Relaxed structures: I41/amd TbAsO4(100) on R-3m CdCN2(11-20)

2 cells of TbAsO4(100) on 3 of CdCN2(11-20), with [001] along [2-201]; the film is strained by +3.2% and −3.2% in the plane and +0.1% along its normal. The learned potential PET-MAD placed the film on the substrate, for up to three pairs of terminations. DFT then relaxed up to 6 Å on each side of the interface, with the rest of the substrate held and the rest of the film rigid, and the same atoms of each slab alone.

The interface (24 As, 33 C, 33 Cd, 66 N, 96 O and 24 Tb atoms), relaxed in r2SCAN+rVV10:
276
Lattice="2.9054 5.6427 0 -12.9123 5.6427 0 0 0 53.76" pbc="T T F"
N -4.831 2.125 7.206
N 0.442 2.125 7.206
C -3.815 2.818 7.195
N -2.801 3.514 7.205
N -7.198 7.767 7.206
C -11.455 8.461 7.195
C -6.182 8.461 7.195
N -10.441 9.156 7.205
N -5.169 9.156 7.205
Cd -12.905 5.641 7.406
Cd -7.633 5.641 7.406
Cd -2.36 5.641 7.406
Cd -6.453 2.823 8.825
Cd -1.18 2.823 8.825
Cd -8.82 8.466 8.825
N -11.352 5.076 9.027
N -6.079 5.076 9.027
N -0.807 5.076 9.027
C -10.268 5.644 9.009
C -4.996 5.644 9.009
C 0.277 5.644 9.009
N -9.187 6.213 9.02
N -3.914 6.213 9.02
N 1.359 6.213 9.02
N -4.946 2.33 10.697
N 0.326 2.33 10.697
C -3.82 2.821 10.702
C 1.453 2.821 10.702
N -2.695 3.315 10.697
N -7.314 7.972 10.697
C -6.187 8.464 10.702
N -10.335 8.958 10.697
N -5.062 8.958 10.697
Cd -12.91 5.643 10.753
Cd -7.637 5.643 10.753
Cd -2.365 5.643 10.753
Cd -6.456 2.821 12.468
Cd -1.184 2.821 12.468
N -11.41 5.167 12.468
N -6.138 5.167 12.468
N -0.865 5.167 12.468
C -10.276 5.643 12.468
C -5.003 5.643 12.468
C 0.269 5.643 12.468
N -9.142 6.119 12.468
N -3.869 6.118 12.468
N 1.403 6.119 12.468
Cd -8.823 8.464 12.468
Cd 0 0 14.234
N -4.954 2.346 14.234
N 0.319 2.346 14.234
C -3.82 2.821 14.234
C 1.453 2.821 14.234
N -2.686 3.297 14.234
Cd -7.64 5.643 14.234
Cd -2.367 5.643 14.234
N -7.321 7.988 14.234
C -6.187 8.464 14.234
N -10.325 8.94 14.234
N -5.053 8.94 14.234
Cd -6.456 2.821 16.001
Cd -1.184 2.821 16.001
N -11.41 5.167 16.001
N -6.138 5.167 16.001
N -0.865 5.167 16.001
C -10.276 5.643 16.001
C -5.003 5.643 16.001
C 0.269 5.643 16.001
N -9.142 6.119 16.001
N -3.869 6.118 16.001
N 1.403 6.119 16.001
Cd -8.823 8.464 16.001
Cd 0 0 17.767
N -4.954 2.346 17.767
N 0.319 2.346 17.767
C -3.82 2.821 17.767
C 1.453 2.821 17.767
N -2.686 3.297 17.767
Cd -7.64 5.643 17.767
Cd -2.367 5.643 17.767
N -7.321 7.988 17.767
C -6.187 8.464 17.767
N -10.325 8.94 17.767
N -5.053 8.94 17.767
Cd -6.456 2.821 19.534
Cd -1.184 2.821 19.534
N -11.41 5.167 19.534
N -6.138 5.167 19.534
N -0.865 5.167 19.534
C -10.276 5.643 19.534
C -5.003 5.643 19.534
C 0.269 5.643 19.534
N -9.142 6.119 19.534
N -3.869 6.118 19.534
N 1.403 6.119 19.534
Cd -8.823 8.464 19.534
N -2.732 3.311 21.212
N -7.311 7.947 21.25
N -10.34 8.935 21.228
N 0.317 2.33 21.316
C -3.862 2.836 21.293
C 1.446 2.814 21.278
Cd -12.881 5.631 21.252
Cd -7.656 5.606 21.288
Cd -2.408 5.666 21.264
C -6.187 8.444 21.33
N -4.996 2.369 21.39
N -5.061 8.933 21.41
N -0.888 5.045 22.925
C 0.228 5.551 22.904
N 1.35 6.033 22.907
Cd -1.216 2.687 23.001
N -6.054 5.165 23.025
Cd -8.887 8.473 23.025
N -11.466 5.149 23.111
C -10.343 5.646 23.11
C -4.953 5.711 23.068
N -9.224 6.158 23.063
N -3.857 6.257 23.105
Cd -6.418 2.896 23.329
N -11.101 8.675 24.24
N -6.943 8.336 24.326
N -2.744 3.258 24.506
Cd -2.241 5.488 24.631
Cd -7.476 6.124 24.581
C 0.987 2.283 24.731
Cd 2.508 5.083 24.706
C -3.777 2.704 24.815
C -6.021 8.984 24.779
N 0.091 1.552 25.201
N -4.839 2.161 25.167
N -7.941 3.965 25.235
O -0.215 4.058 26.321
O -9.29 8.612 26.429
O -3.207 5.772 26.519
O -6.371 6.407 26.481
O 2.179 5.243 27.347
Tb -0.855 2.076 27.486
O -9.277 6.011 27.508
As 0.513 4.85 27.593
As -9.878 7.601 27.629
O -2.826 3.216 27.664
Tb -7.449 4.645 27.679
O -0.06 6.425 27.681
O -11.514 7.143 27.715
As -5.966 7.473 27.719
Tb -2.058 7.515 27.679
O -6.643 9.023 27.704
O -5.177 4.21 27.812
As -3.557 4.714 27.77
O -4.342 7.946 27.808
Tb -8.439 10.36 27.787
O 0.134 3.819 28.886
O -2.937 5.664 29.022
O -6.538 6.543 29.003
O -9.385 8.506 28.986
O -1.061 1.476 29.865
O -4.642 2.3 29.927
O -7.654 4.287 29.929
O -11.09 5.137 29.939
As -4.109 3.269 31.201
Tb -0.16 3.324 31.165
O -2.468 3.699 31.206
O 1.936 4.614 31.161
O -4.78 4.809 31.203
O -0.361 5.723 31.159
As -10.573 6.112 31.225
Tb -6.639 6.095 31.213
Tb -2.682 6.122 31.222
As 1.281 6.168 31.154
O -8.94 6.534 31.221
O -4.55 7.407 31.195
O -11.243 7.649 31.219
O -6.861 8.511 31.238
Tb -9.148 8.934 31.219
As -5.225 8.944 31.212
O -1.118 1.441 32.486
O -4.653 2.316 32.485
O -7.574 4.262 32.486
O -11.109 5.138 32.485
O 0.028 3.723 33.442
O -2.897 5.673 33.441
O -6.428 6.544 33.442
O -9.353 8.495 33.441
Tb -0.926 1.884 34.732
O -2.78 3.185 34.733
O -5.085 4.266 34.734
Tb -7.382 4.705 34.732
As -3.445 4.725 34.733
As 0.577 4.675 34.731
O 2.218 5.131 34.733
O -9.236 6.006 34.733
O -0.088 6.215 34.729
O -11.542 7.088 34.734
As -9.901 7.546 34.733
As -5.879 7.496 34.731
Tb -1.944 7.516 34.732
O -4.238 7.952 34.733
O -6.544 9.036 34.729
Tb -8.4 10.337 34.732
O 0.028 3.727 36.023
O -2.893 5.673 36.023
O -6.428 6.548 36.023
O -9.349 8.494 36.023
O -1.122 1.441 36.979
O -4.653 2.312 36.98
O -7.578 4.263 36.979
O -11.109 5.133 36.98
As -4.104 3.264 38.269
Tb -0.169 3.284 38.27
O -2.463 3.72 38.271
O 1.901 4.596 38.271
O -4.769 4.804 38.267
O -0.405 5.677 38.273
As -10.56 6.085 38.269
Tb -6.625 6.105 38.27
Tb -2.702 6.116 38.27
As 1.235 6.136 38.271
O -8.919 6.542 38.271
O -4.555 7.417 38.271
O -11.225 7.625 38.267
O -6.861 8.498 38.273
Tb -9.158 8.937 38.27
As -5.221 8.957 38.271
O -1.118 1.441 39.562
O -4.653 2.316 39.561
O -7.574 4.262 39.562
O -11.109 5.138 39.561
O 0.028 3.723 40.518
O -2.897 5.673 40.517
O -6.428 6.544 40.518
O -9.353 8.495 40.517
Tb -0.925 1.867 41.806
O -2.758 3.183 41.794
O -5.073 4.289 41.791
Tb -7.382 4.688 41.806
As -3.435 4.719 41.797
As 0.568 4.68 41.795
O 2.206 5.109 41.79
O -9.214 6.004 41.794
O -0.109 6.216 41.791
O -11.529 7.11 41.791
As -9.891 7.54 41.797
As -5.888 7.501 41.795
Tb -1.942 7.533 41.806
O -4.25 7.93 41.79
O -6.565 9.037 41.791
Tb -8.398 10.354 41.806
O 0.04 3.701 43.071
O -2.905 5.698 43.072
O -6.416 6.522 43.071
O -9.361 8.519 43.072
O -1.186 1.386 44.016
O -4.586 2.367 44.016
O -7.642 4.208 44.016
O -11.042 5.189 44.016
Tb -0.218 3.207 45.245
Tb -6.674 6.028 45.245
Tb -2.647 6.191 45.245
Tb -9.104 9.012 45.245
As -4.102 3.275 45.397
O -2.466 3.798 45.393
O 1.89 4.556 45.407
O -4.754 4.842 45.406
O -0.398 5.597 45.394
As -10.558 6.096 45.397
As 1.238 6.123 45.398
O -8.922 6.62 45.393
O -4.566 7.377 45.407
O -11.21 7.663 45.406
O -6.854 8.419 45.394
As -5.219 8.944 45.398
O -1.128 1.521 46.574
O -4.639 2.233 46.573
O -7.585 4.343 46.574
O -11.095 5.054 46.573

The strained slab of I41/amd TbAsO4(100) alone (24 As, 96 O and 24 Tb atoms), relaxed in r2SCAN+rVV10:
144
Lattice="2.9054 5.6427 0 -12.9123 5.6427 0 0 0 33.6" pbc="T T F"
O 0.039 3.641 6.709
O -2.901 5.745 6.709
O -6.417 6.462 6.709
O -9.357 8.567 6.709
O -2.791 3.143 7.88
O -5.075 4.188 7.893
As -3.439 4.712 7.891
As 0.577 4.675 7.891
O 2.212 5.199 7.893
O -9.248 5.964 7.88
O -0.071 6.244 7.879
O -11.531 7.009 7.892
As -9.896 7.533 7.891
As -5.879 7.497 7.891
O -4.243 8.02 7.893
O -6.527 9.065 7.879
Tb -0.878 1.943 8.037
Tb -7.334 4.764 8.037
Tb -1.984 7.444 8.037
Tb -8.441 10.265 8.037
O 0.095 3.777 9.274
O -2.959 5.61 9.274
O -6.361 6.598 9.274
O -9.415 8.432 9.274
O -1.124 1.462 10.226
O -4.646 2.282 10.225
O -7.58 4.284 10.226
O -11.102 5.103 10.225
As -4.117 3.261 11.503
Tb -0.166 3.297 11.495
O -2.479 3.687 11.506
O 1.924 4.59 11.502
O -4.789 4.798 11.501
O -0.386 5.701 11.506
As -10.573 6.082 11.503
Tb -6.622 6.119 11.495
Tb -2.699 6.09 11.495
As 1.252 6.127 11.504
O -8.935 6.508 11.506
O -4.532 7.411 11.502
O -11.245 7.619 11.501
O -6.842 8.522 11.507
Tb -9.155 8.911 11.495
As -5.204 8.948 11.504
O -1.117 1.435 12.785
O -4.653 2.311 12.784
O -7.574 4.256 12.785
O -11.109 5.132 12.784
O 0.028 3.717 13.741
O -2.897 5.668 13.74
O -6.428 6.538 13.741
O -9.353 8.489 13.74
Tb -0.926 1.878 15.031
O -2.78 3.179 15.032
O -5.085 4.261 15.034
Tb -7.382 4.699 15.031
As -3.445 4.719 15.032
As 0.577 4.669 15.03
O 2.218 5.125 15.032
O -9.236 6.001 15.032
O -0.088 6.209 15.028
O -11.541 7.082 15.034
As -9.901 7.54 15.032
As -5.879 7.49 15.03
Tb -1.944 7.51 15.031
O -4.238 7.946 15.032
O -6.544 9.03 15.028
Tb -8.4 10.332 15.031
O 0.028 3.721 16.322
O -2.893 5.667 16.323
O -6.428 6.543 16.322
O -9.349 8.489 16.323
O -1.121 1.436 17.278
O -4.653 2.306 17.279
O -7.578 4.257 17.278
O -11.109 5.128 17.279
As -4.104 3.258 18.568
Tb -0.168 3.278 18.569
O -2.463 3.714 18.57
O 1.901 4.59 18.57
O -4.769 4.798 18.566
O -0.404 5.671 18.572
As -10.56 6.08 18.568
Tb -6.625 6.1 18.569
Tb -2.702 6.11 18.569
As 1.236 6.13 18.57
O -8.919 6.536 18.57
O -4.555 7.411 18.57
O -11.225 7.62 18.566
O -6.861 8.493 18.572
Tb -9.158 8.931 18.569
As -5.22 8.951 18.57
O -1.117 1.435 19.861
O -4.653 2.311 19.86
O -7.574 4.256 19.861
O -11.109 5.132 19.86
O 0.028 3.717 20.817
O -2.897 5.668 20.816
O -6.428 6.538 20.817
O -9.353 8.489 20.816
Tb -0.925 1.861 22.105
O -2.758 3.177 22.093
O -5.072 4.283 22.09
Tb -7.381 4.683 22.105
As -3.434 4.713 22.096
As 0.568 4.674 22.094
O 2.206 5.103 22.089
O -9.214 5.998 22.093
O -0.109 6.21 22.09
O -11.529 7.104 22.09
As -9.891 7.534 22.096
As -5.888 7.495 22.094
Tb -1.942 7.527 22.105
O -4.25 7.924 22.089
O -6.565 9.031 22.09
Tb -8.398 10.348 22.105
O 0.04 3.695 23.37
O -2.905 5.692 23.371
O -6.416 6.516 23.37
O -9.361 8.513 23.371
O -1.186 1.381 24.315
O -4.586 2.361 24.315
O -7.642 4.202 24.315
O -11.042 5.183 24.315
Tb -0.218 3.201 25.544
Tb -6.674 6.022 25.544
Tb -2.647 6.185 25.544
Tb -9.103 9.006 25.544
As -4.101 3.269 25.696
O -2.465 3.792 25.692
O 1.89 4.55 25.706
O -4.754 4.836 25.706
O -0.398 5.591 25.694
As -10.558 6.09 25.696
As 1.238 6.117 25.698
O -8.921 6.614 25.692
O -4.566 7.372 25.706
O -11.21 7.657 25.706
O -6.854 8.413 25.694
As -5.218 8.939 25.698
O -1.128 1.516 26.873
O -4.639 2.227 26.873
O -7.584 4.337 26.873
O -11.095 5.048 26.873
